Relaxed structures from a DFT study of Mo(NH2)F adsorbed on Mo/N-terminated β-Mo2N(001)

They can include metastable forms and reference structures, such as a clean host or a free molecule. Learned potentials proposed many of the starting structures, and made any amorphous part.

A slab (FH2Mo73N37), relaxed in rev-vdW-DF2 with the first 72 atoms held:
113
Lattice="12.0037 0 0 -3.0009 9.0027 0 0 0 27.5" pbc="T T F"
Mo 1.511 1.5 6
Mo 7.512 1.5 6
Mo -1.49 4.501 6
Mo 4.511 4.501 6
Mo 1.51 7.502 6
Mo 7.512 7.502 6
N 0.01 0 6.094
N 6.012 0 6.094
N 3.011 3.001 6.094
N 9.013 3.001 6.094
N 0.01 6.002 6.094
N 6.012 6.002 6.094
Mo 4.511 1.5 6.189
Mo 10.513 1.5 6.189
Mo 1.511 4.501 6.189
Mo 7.512 4.501 6.189
Mo -1.49 7.502 6.189
Mo 4.511 7.502 6.189
Mo 3.011 0 7.997
Mo 9.013 0 7.997
Mo 0.01 3.001 7.997
Mo 6.012 3.001 7.997
Mo 3.011 6.002 7.997
Mo 9.013 6.002 7.997
N 1.511 1.5 8.091
N 7.512 1.5 8.091
N -1.49 4.501 8.091
N 4.511 4.501 8.091
N 1.51 7.502 8.091
N 7.512 7.502 8.091
Mo 0.01 0 8.185
Mo 6.012 0 8.185
Mo 3.011 3.001 8.185
Mo 9.013 3.001 8.185
Mo 0.01 6.002 8.185
Mo 6.012 6.002 8.185
Mo 4.511 1.5 9.993
Mo 10.513 1.5 9.993
Mo 1.511 4.501 9.993
Mo 7.512 4.501 9.993
Mo -1.49 7.502 9.993
Mo 4.511 7.502 9.993
N 3.011 0 10.088
N 9.013 0 10.088
N 0.01 3.001 10.088
N 6.012 3.001 10.088
N 3.011 6.002 10.088
N 9.013 6.002 10.088
Mo 1.511 1.5 10.182
Mo 7.512 1.5 10.182
Mo -1.49 4.501 10.182
Mo 4.511 4.501 10.182
Mo 1.51 7.502 10.182
Mo 7.512 7.502 10.182
Mo 0.01 0 11.99
Mo 6.012 0 11.99
Mo 3.011 3.001 11.99
Mo 9.013 3.001 11.99
Mo 0.01 6.002 11.99
Mo 6.012 6.002 11.99
N 4.511 1.5 12.084
N 10.513 1.5 12.084
N 1.511 4.501 12.084
N 7.512 4.501 12.084
N -1.49 7.502 12.084
N 4.511 7.502 12.084
Mo 3.011 0 12.178
Mo 9.013 0 12.178
Mo 0.01 3.001 12.178
Mo 6.012 3.001 12.178
Mo 3.011 6.002 12.178
Mo 9.013 6.002 12.178
N 0.008 0 14.047
N 9.011 2.997 14.049
N -0.005 6.019 14.045
N 6.024 5.979 14.045
Mo 1.508 1.521 14.145
Mo 7.516 1.477 14.149
N 2.998 3.01 14.068
Mo -1.502 4.51 14.149
Mo 1.528 7.506 14.147
Mo 7.525 7.491 14.146
N 3.022 8.993 14.068
Mo 4.5 1.49 14.232
Mo 4.493 4.498 14.154
Mo 7.567 4.546 14.248
Mo 4.506 7.487 14.249
Mo 10.512 1.499 14.253
Mo 1.513 4.516 14.252
Mo -1.54 7.463 14.251
Mo 9.014 -0.001 15.985
Mo 11.967 0.001 16.041
Mo 0.016 2.995 15.98
Mo 6.031 3.008 16.017
Mo 9.067 3.014 16.044
Mo 0.02 5.959 16.034
Mo 3.008 6.01 15.983
Mo 9.009 5.996 15.98
Mo 6.008 6.056 16.035
Mo -0.026 8.98 15.995
Mo 5.894 0.117 16.142
Mo 3.142 2.901 16.145
N 1.455 1.512 16.273
N 7.589 1.49 16.274
N -1.485 4.515 16.338
N 4.513 4.571 16.285
N 1.506 7.459 16.28
N 7.523 7.494 16.337
Mo 4.495 1.489 17.795
F 3.099 0.096 18.152
N 5.928 2.912 18.181
H 6.822 2.624 18.596
H 5.645 3.811 18.589

A slab (FH2Mo73N37), relaxed in rev-vdW-DF2 with the first 72 atoms held:
113
Lattice="12.0037 0 0 -3.0009 9.0027 0 0 0 27.5" pbc="T T F"
Mo 1.511 1.5 6
Mo 7.512 1.5 6
Mo -1.49 4.501 6
Mo 4.511 4.501 6
Mo 1.51 7.502 6
Mo 7.512 7.502 6
N 0.01 0 6.094
N 6.012 0 6.094
N 3.011 3.001 6.094
N 9.013 3.001 6.094
N 0.01 6.002 6.094
N 6.012 6.002 6.094
Mo 4.511 1.5 6.189
Mo 10.513 1.5 6.189
Mo 1.511 4.501 6.189
Mo 7.512 4.501 6.189
Mo -1.49 7.502 6.189
Mo 4.511 7.502 6.189
Mo 3.011 0 7.997
Mo 9.013 0 7.997
Mo 0.01 3.001 7.997
Mo 6.012 3.001 7.997
Mo 3.011 6.002 7.997
Mo 9.013 6.002 7.997
N 1.511 1.5 8.091
N 7.512 1.5 8.091
N -1.49 4.501 8.091
N 4.511 4.501 8.091
N 1.51 7.502 8.091
N 7.512 7.502 8.091
Mo 0.01 0 8.185
Mo 6.012 0 8.185
Mo 3.011 3.001 8.185
Mo 9.013 3.001 8.185
Mo 0.01 6.002 8.185
Mo 6.012 6.002 8.185
Mo 4.511 1.5 9.993
Mo 10.513 1.5 9.993
Mo 1.511 4.501 9.993
Mo 7.512 4.501 9.993
Mo -1.49 7.502 9.993
Mo 4.511 7.502 9.993
N 3.011 0 10.088
N 9.013 0 10.088
N 0.01 3.001 10.088
N 6.012 3.001 10.088
N 3.011 6.002 10.088
N 9.013 6.002 10.088
Mo 1.511 1.5 10.182
Mo 7.512 1.5 10.182
Mo -1.49 4.501 10.182
Mo 4.511 4.501 10.182
Mo 1.51 7.502 10.182
Mo 7.512 7.502 10.182
Mo 0.01 0 11.99
Mo 6.012 0 11.99
Mo 3.011 3.001 11.99
Mo 9.013 3.001 11.99
Mo 0.01 6.002 11.99
Mo 6.012 6.002 11.99
N 4.511 1.5 12.084
N 10.513 1.5 12.084
N 1.511 4.501 12.084
N 7.512 4.501 12.084
N -1.49 7.502 12.084
N 4.511 7.502 12.084
Mo 3.011 0 12.178
Mo 9.013 0 12.178
Mo 0.01 3.001 12.178
Mo 6.012 3.001 12.178
Mo 3.011 6.002 12.178
Mo 9.013 6.002 12.178
N 9.014 3 14.021
N 6.011 6.012 14.035
N -2.975 8.99 14.046
N 5.998 0.015 14.064
N 3.015 3.005 14.065
Mo -1.47 4.462 14.069
N 0.006 5.998 14.053
Mo 7.483 7.523 14.069
Mo 1.535 1.478 14.162
Mo 7.517 1.546 14.17
Mo 10.514 1.477 14.249
Mo 4.542 4.505 14.166
Mo 7.466 4.46 14.245
Mo 1.49 7.515 14.171
Mo -1.417 7.563 14.231
Mo 4.481 1.479 14.259
Mo 1.493 4.485 14.264
Mo 4.512 7.534 14.25
Mo 0.025 0.034 16.042
Mo 0.023 2.991 15.966
Mo 2.992 6.002 15.966
Mo 0.004 8.988 15.996
Mo 6.018 8.993 15.963
Mo 2.979 3.006 16.059
Mo 8.94 2.995 16.121
Mo 6.096 3.091 16.066
Mo 0.052 6.023 16.055
Mo 5.986 5.952 16.095
Mo 3.017 8.979 16.054
N -1.419 4.475 16.188
N 7.509 7.55 16.201
N 7.493 1.447 16.326
N 4.45 4.496 16.308
Mo 8.899 5.876 16.27
N 1.533 1.486 16.356
N 1.517 7.517 16.366
Mo 7.738 4.764 17.901
F 6.188 6.041 18.234
N 9.057 3.197 18.276
H 10.011 3.401 18.599
H 8.697 2.396 18.807

A slab (FH2Mo73N37), relaxed in rev-vdW-DF2 with the first 72 atoms held:
113
Lattice="12.0037 0 0 -3.0009 9.0027 0 0 0 27.5" pbc="T T F"
Mo 1.511 1.5 6
Mo 7.512 1.5 6
Mo -1.49 4.501 6
Mo 4.511 4.501 6
Mo 1.51 7.502 6
Mo 7.512 7.502 6
N 0.01 0 6.094
N 6.012 0 6.094
N 3.011 3.001 6.094
N 9.013 3.001 6.094
N 0.01 6.002 6.094
N 6.012 6.002 6.094
Mo 4.511 1.5 6.189
Mo 10.513 1.5 6.189
Mo 1.511 4.501 6.189
Mo 7.512 4.501 6.189
Mo -1.49 7.502 6.189
Mo 4.511 7.502 6.189
Mo 3.011 0 7.997
Mo 9.013 0 7.997
Mo 0.01 3.001 7.997
Mo 6.012 3.001 7.997
Mo 3.011 6.002 7.997
Mo 9.013 6.002 7.997
N 1.511 1.5 8.091
N 7.512 1.5 8.091
N -1.49 4.501 8.091
N 4.511 4.501 8.091
N 1.51 7.502 8.091
N 7.512 7.502 8.091
Mo 0.01 0 8.185
Mo 6.012 0 8.185
Mo 3.011 3.001 8.185
Mo 9.013 3.001 8.185
Mo 0.01 6.002 8.185
Mo 6.012 6.002 8.185
Mo 4.511 1.5 9.993
Mo 10.513 1.5 9.993
Mo 1.511 4.501 9.993
Mo 7.512 4.501 9.993
Mo -1.49 7.502 9.993
Mo 4.511 7.502 9.993
N 3.011 0 10.088
N 9.013 0 10.088
N 0.01 3.001 10.088
N 6.012 3.001 10.088
N 3.011 6.002 10.088
N 9.013 6.002 10.088
Mo 1.511 1.5 10.182
Mo 7.512 1.5 10.182
Mo -1.49 4.501 10.182
Mo 4.511 4.501 10.182
Mo 1.51 7.502 10.182
Mo 7.512 7.502 10.182
Mo 0.01 0 11.99
Mo 6.012 0 11.99
Mo 3.011 3.001 11.99
Mo 9.013 3.001 11.99
Mo 0.01 6.002 11.99
Mo 6.012 6.002 11.99
N 4.511 1.5 12.084
N 10.513 1.5 12.084
N 1.511 4.501 12.084
N 7.512 4.501 12.084
N -1.49 7.502 12.084
N 4.511 7.502 12.084
Mo 3.011 0 12.178
Mo 9.013 0 12.178
Mo 0.01 3.001 12.178
Mo 6.012 3.001 12.178
Mo 3.011 6.002 12.178
Mo 9.013 6.002 12.178
N 11.997 0.008 14.03
N 8.999 3.029 14.05
N 6.018 0.002 14.053
N 3.023 2.984 14.053
N 0.021 5.997 14.069
N 6.011 6.006 14.055
Mo 1.532 7.471 14.128
Mo 7.52 7.519 14.15
Mo 1.494 1.482 14.161
Mo 7.502 1.516 14.153
Mo 10.506 1.53 14.249
Mo 4.568 1.551 14.239
Mo -1.478 4.513 14.161
Mo 4.526 4.492 14.159
Mo -1.506 7.514 14.241
Mo 1.518 4.491 14.254
Mo 7.48 4.484 14.264
Mo 4.505 7.497 14.258
Mo 6.034 0.004 16.049
Mo 8.986 0.002 15.982
Mo 0.027 3.019 15.995
Mo 3.009 3.021 16.044
Mo 6.014 3.002 15.988
Mo 9.033 2.957 16.039
Mo 3.013 5.99 15.987
Mo 5.967 5.996 16.05
Mo 0.005 8.922 16.037
Mo 9.048 6.026 16.053
Mo -0.043 6.093 16.087
Mo -2.971 8.96 16.132
N 7.505 1.519 16.34
N 1.516 1.558 16.31
N -1.477 4.474 16.292
N 4.515 4.48 16.348
N 1.581 7.487 16.28
N 7.424 7.513 16.282
Mo -1.583 7.936 17.838
N 9.397 6.167 18.191
H 9.845 5.317 18.545
H 8.571 6.372 18.768
F -1.378 8.918 19.445
